Relaxed structures: P63/mcm Nb5N6(0001) on F-43m InSb(111)B

3 cells of Nb5N6(0001) on 4 of InSb(111)B, with [01-10] along [10-1]; the film is strained by +2.5% and +2.5% in the plane and −1.6% along its normal. The learned potential PET-MAD placed the film on the substrate, for up to three pairs of terminations. DFT then relaxed up to 6 Å on each side of the interface, with the rest of the substrate held and the rest of the film rigid, and the same atoms of each slab alone.

The interface (24 In, 54 N, 45 Nb and 24 Sb atoms), relaxed in r2SCAN+rVV10:
147
Lattice="9.2313 0 0 4.6157 7.9946 0 0 0 50.4" pbc="T T F"
In 11.543 4.199 7.145
In 9.426 7.881 7.145
In 13.656 7.874 7.141
Sb 2.312 1.319 7.218
Sb 6.93 1.707 7.18
Sb 4.948 5.13 7.177
Sb 8.914 5.137 7.175
In 6.924 1.344 10.029
In 4.626 5.324 10.026
In 9.221 5.323 10.025
In 2.308 1.333 10.082
Sb 4.616 2.665 11.012
Sb 9.231 2.665 11.012
Sb 6.923 6.662 11.012
Sb 11.539 6.662 11.012
In 4.616 2.665 13.838
In 9.231 2.665 13.838
In 6.923 6.662 13.838
In 11.539 6.662 13.838
Sb 0 0 14.78
Sb 4.616 0 14.78
Sb 2.308 3.997 14.78
Sb 6.923 3.997 14.78
In 0 0 17.607
In 4.616 0 17.607
In 2.308 3.997 17.607
In 6.923 3.997 17.607
Sb 2.308 1.332 18.549
Sb 6.923 1.332 18.549
Sb 4.616 5.33 18.549
Sb 9.231 5.33 18.549
In 2.308 1.332 21.375
In 6.923 1.332 21.375
In 4.616 5.33 21.375
In 9.231 5.33 21.375
Sb 9.23 2.663 22.217
Sb 4.636 2.656 22.317
Sb 11.521 6.649 22.322
Sb 6.923 6.685 22.326
In 9.208 2.64 25.007
In 4.694 2.538 25.138
In 11.375 6.623 25.148
In 7.025 6.831 25.149
Sb 9.099 0.009 26.078
Sb 2.32 3.833 26.065
Sb 7.022 4.114 26.055
Sb 4.643 0.021 26.523
In 4.611 5.306 27.718
Nb 3.006 2.636 28.649
Nb 7.736 0.037 28.655
Nb 7.736 5.23 28.654
N 6.239 0.832 29.623
N 9.155 0.85 29.65
N 3.071 0.943 29.619
N 4.503 3.507 29.599
N 10.825 3.459 29.646
N 7.733 3.595 29.644
N 6.232 6.091 29.592
N 9.171 6.134 29.619
N 12.362 6.297 29.595
Nb 1.501 1.686 30.945
Nb 4.688 1.731 30.905
Nb 7.671 1.815 30.949
Nb 6.117 4.356 30.939
Nb 9.315 4.4 30.948
Nb 3.06 4.476 30.939
Nb 10.733 7.027 30.906
Nb 4.693 7.061 30.941
Nb 7.68 7.138 30.906
N 6.154 0.806 32.229
N 3.116 0.883 32.227
N 4.577 3.53 32.234
N 6.167 6.146 32.23
N 9.19 6.209 32.23
N 12.335 6.217 32.231
N 9.188 0.867 32.254
N 10.782 3.477 32.25
N 7.723 3.556 32.25
Nb 3.073 2.627 33.409
Nb 7.681 5.302 33.409
Nb 12.291 7.951 33.409
Nb 9.229 2.634 33.52
Nb 4.613 5.301 33.509
Nb 9.227 7.965 33.504
N 4.565 1.708 34.715
N 7.751 1.716 34.716
N 1.536 1.804 34.714
N 3.135 4.381 34.716
N 9.18 4.373 34.715
N 6.151 4.469 34.714
N 4.565 7.038 34.715
N 7.75 7.046 34.716
N 10.767 7.134 34.714
Nb 3.04 0.836 36.027
Nb 9.27 0.829 36.029
Nb 6.16 0.898 36.028
Nb 4.654 3.494 36.029
Nb 7.655 3.501 36.027
Nb 10.776 3.562 36.028
Nb 6.16 6.227 36.028
Nb 9.27 6.159 36.029
Nb 12.271 6.166 36.027
N 4.565 1.706 37.341
N 7.752 1.718 37.341
N 1.538 1.805 37.342
N 3.136 4.383 37.341
N 9.181 4.37 37.341
N 6.154 4.47 37.342
N 4.565 7.035 37.341
N 7.752 7.048 37.341
N 10.769 7.135 37.342
Nb 3.078 2.63 38.581
Nb 9.234 2.629 38.596
Nb 4.619 5.294 38.596
Nb 7.693 5.295 38.581
Nb 9.234 7.959 38.596
Nb 12.309 7.96 38.581
N 6.175 0.806 39.836
N 3.116 0.897 39.836
N 9.18 0.867 39.838
N 4.564 3.532 39.838
N 10.791 3.471 39.836
N 7.732 3.562 39.836
N 6.175 6.136 39.836
N 9.18 6.197 39.838
N 12.348 6.227 39.836
Nb 1.485 1.699 41.133
Nb 4.688 1.721 41.134
Nb 7.683 1.817 41.132
Nb 6.101 4.364 41.133
Nb 9.304 4.386 41.134
Nb 3.067 4.482 41.132
Nb 10.717 7.028 41.133
Nb 4.688 7.05 41.134
Nb 7.683 7.147 41.132
N 6.211 0.812 42.464
N 9.165 0.832 42.463
N 3.091 0.926 42.459
N 4.55 3.496 42.463
N 10.827 3.477 42.464
N 7.707 3.591 42.459
N 6.211 6.141 42.464
N 9.165 6.161 42.463
N 12.322 6.256 42.459
Nb 3.079 2.63 43.314
Nb 7.695 5.295 43.314
Nb 12.311 7.96 43.314

The strained slab of P63/mcm Nb5N6(0001) alone (54 N and 45 Nb atoms), relaxed in r2SCAN+rVV10:
99
Lattice="9.2313 0 0 4.6157 7.9946 0 0 0 28" pbc="T T F"
Nb 3.084 2.633 6.686
Nb 7.7 5.298 6.686
Nb 12.315 7.963 6.686
N 6.218 0.806 7.573
N 9.167 0.836 7.574
N 3.103 0.93 7.574
N 4.552 3.501 7.574
N 10.834 3.471 7.573
N 7.719 3.595 7.574
N 6.218 6.136 7.573
N 9.167 6.165 7.574
N 12.335 6.26 7.574
Nb 1.49 1.682 8.892
Nb 4.706 1.721 8.898
Nb 7.68 1.822 8.895
Nb 6.105 4.346 8.892
Nb 9.322 4.386 8.898
Nb 3.065 4.487 8.895
Nb 10.721 7.011 8.892
Nb 4.706 7.05 8.898
Nb 7.68 7.152 8.895
N 6.171 0.797 10.199
N 3.107 0.894 10.198
N 9.179 0.864 10.204
N 4.564 3.529 10.204
N 10.787 3.462 10.199
N 7.723 3.559 10.198
N 6.171 6.127 10.199
N 9.179 6.194 10.204
N 12.339 6.224 10.198
Nb 3.063 2.619 11.382
Nb 7.679 5.284 11.382
Nb 12.294 7.949 11.382
Nb 9.22 2.634 11.493
Nb 4.605 5.298 11.493
Nb 9.22 7.963 11.493
N 4.565 1.706 12.686
N 7.75 1.714 12.687
N 1.536 1.802 12.686
N 3.135 4.378 12.687
N 9.18 4.37 12.686
N 6.151 4.467 12.686
N 4.565 7.035 12.686
N 7.75 7.043 12.687
N 10.767 7.131 12.686
Nb 3.04 0.834 13.998
Nb 9.27 0.827 14
Nb 6.16 0.895 13.999
Nb 4.654 3.492 14
Nb 7.655 3.499 13.998
Nb 10.776 3.56 13.999
Nb 6.16 6.225 13.999
Nb 9.27 6.157 14
Nb 12.271 6.164 13.998
N 4.565 1.703 15.312
N 7.752 1.716 15.312
N 1.538 1.803 15.313
N 3.136 4.381 15.312
N 9.181 4.368 15.312
N 6.154 4.468 15.313
N 4.565 7.033 15.312
N 7.752 7.045 15.312
N 10.769 7.132 15.313
Nb 3.078 2.628 16.552
Nb 9.234 2.627 16.567
Nb 4.619 5.292 16.567
Nb 7.693 5.293 16.552
Nb 9.234 7.957 16.567
Nb 12.309 7.958 16.552
N 6.175 0.804 17.808
N 3.116 0.895 17.807
N 9.18 0.865 17.809
N 4.564 3.53 17.809
N 10.791 3.469 17.808
N 7.732 3.56 17.807
N 6.175 6.133 17.808
N 9.18 6.194 17.809
N 12.348 6.224 17.807
Nb 1.485 1.696 19.104
Nb 4.688 1.718 19.106
Nb 7.683 1.815 19.104
Nb 6.101 4.361 19.104
Nb 9.304 4.383 19.106
Nb 3.067 4.479 19.104
Nb 4.688 7.048 19.106
Nb 10.717 7.026 19.104
Nb 7.683 7.144 19.104
N 6.211 0.809 20.435
N 9.165 0.829 20.434
N 3.091 0.924 20.431
N 4.55 3.494 20.434
N 10.827 3.474 20.435
N 7.707 3.588 20.431
N 6.211 6.139 20.435
N 9.165 6.159 20.434
N 12.322 6.253 20.431
Nb 3.079 2.628 21.285
Nb 7.695 5.293 21.285
Nb 12.311 7.958 21.285

The interface (24 In, 54 N, 45 Nb and 24 Sb atoms), relaxed in r2SCAN+rVV10:
147
Lattice="9.2313 0 0 4.6157 7.9946 0 0 0 51.84" pbc="T T F"
Sb 9.257 1.177 6.658
In 1.951 1.488 8.735
In 7.332 1.479 8.741
In 4.613 5.101 9.688
Sb 4.632 2.337 9.804
In 9.226 5.606 9.809
Sb 6.775 6.866 10.069
Sb 11.684 6.864 10.067
Sb 9.253 2.9 10.236
In 4.616 2.665 12.94
In 9.231 2.665 12.94
In 6.923 6.662 12.94
In 11.539 6.662 12.94
Sb 0 0 13.882
Sb 4.616 0 13.882
Sb 2.308 3.997 13.882
Sb 6.923 3.997 13.882
In 0 0 16.709
In 4.616 0 16.709
In 2.308 3.997 16.709
In 6.923 3.997 16.709
Sb 2.308 1.332 17.651
Sb 6.923 1.332 17.651
Sb 4.616 5.33 17.651
Sb 9.231 5.33 17.651
In 2.308 1.332 20.477
In 6.923 1.332 20.477
In 4.616 5.33 20.477
In 9.231 5.33 20.477
Sb 4.616 2.665 21.419
Sb 9.231 2.665 21.419
Sb 6.923 6.662 21.419
Sb 11.539 6.662 21.419
In 4.484 2.597 24.233
In 9.307 2.605 24.242
In 6.903 6.773 24.241
In 11.557 6.685 24.332
Sb 6.89 3.988 24.777
Sb 11.513 3.993 25.307
Sb 9.204 7.991 25.311
Sb 0.014 0.017 25.365
In 6.896 3.996 27.51
In 4.159 0.336 28.172
In 2.356 3.474 28.17
In 0.499 0.309 28.259
Sb 6.912 1.278 28.582
Sb 4.554 5.376 28.589
Sb 9.237 5.354 28.609
Nb 2.284 1.351 30.478
Nb 6.922 4.03 30.506
Nb 11.541 6.699 30.488
N 3.753 2.22 31.511
N 10.06 2.186 31.501
N 11.552 5.018 31.52
N 10.073 7.512 31.519
N 12.973 7.55 31.523
N 6.928 7.668 31.5
N 6.938 2.364 31.56
N 5.467 4.842 31.561
N 8.347 4.876 31.572
Nb 0.712 0.421 32.789
Nb 3.905 0.462 32.785
Nb 6.891 0.539 32.804
Nb 5.329 3.084 32.809
Nb 8.526 3.125 32.818
Nb 2.283 3.202 32.783
Nb 3.905 5.792 32.805
Nb 9.951 5.751 32.802
Nb 6.891 5.871 32.815
N 9.997 2.205 34.112
N 3.793 2.264 34.119
N 6.937 2.264 34.134
N 5.366 4.882 34.132
N 8.425 4.935 34.139
N 11.555 4.931 34.116
N 9.985 7.543 34.115
N 6.94 7.61 34.113
N 13.037 7.597 34.121
Nb 2.289 1.357 35.239
Nb 6.904 4.023 35.245
Nb 11.522 6.689 35.229
Nb 8.442 1.364 35.38
Nb 3.835 4.035 35.381
Nb 8.448 6.69 35.382
N 3.779 0.439 36.585
N 6.965 0.447 36.586
N 0.75 0.535 36.584
N 2.349 3.112 36.586
N 8.395 3.104 36.585
N 5.366 3.2 36.584
N 3.779 5.769 36.585
N 6.965 5.777 36.586
N 9.981 5.865 36.584
Nb 3.868 2.225 37.898
Nb 6.87 2.232 37.896
Nb 9.99 2.294 37.898
Nb 8.484 4.89 37.898
Nb 11.485 4.897 37.896
Nb 5.375 4.959 37.898
Nb 6.87 7.562 37.896
Nb 9.99 7.623 37.898
Nb 13.1 7.555 37.898
N 3.78 0.437 39.21
N 6.966 0.449 39.21
N 0.752 0.536 39.211
N 2.35 3.114 39.21
N 8.395 3.102 39.21
N 5.368 3.201 39.211
N 3.779 5.766 39.21
N 6.966 5.779 39.21
N 9.984 5.866 39.211
Nb 2.292 1.362 40.45
Nb 6.908 4.027 40.45
Nb 11.524 6.691 40.45
Nb 8.449 1.361 40.465
Nb 3.833 4.025 40.465
Nb 8.449 6.69 40.465
N 10.005 2.202 41.706
N 3.779 2.263 41.707
N 6.946 2.293 41.705
N 5.39 4.867 41.706
N 8.394 4.928 41.707
N 11.562 4.958 41.705
N 10.005 7.532 41.706
N 6.946 7.623 41.705
N 13.01 7.593 41.707
Nb 0.7 0.43 43.002
Nb 3.902 0.452 43.004
Nb 6.897 0.548 43.002
Nb 5.315 3.095 43.002
Nb 8.518 3.117 43.004
Nb 2.281 3.213 43.002
Nb 3.902 5.782 43.004
Nb 9.931 5.76 43.002
Nb 6.897 5.878 43.002
N 3.764 2.228 44.333
N 10.041 2.208 44.334
N 6.921 2.322 44.329
N 5.426 4.873 44.334
N 8.38 4.892 44.333
N 11.537 4.987 44.329
N 10.041 7.538 44.334
N 12.995 7.557 44.333
N 6.921 7.652 44.329
Nb 2.294 1.362 45.183
Nb 6.909 4.026 45.183
Nb 11.525 6.691 45.183
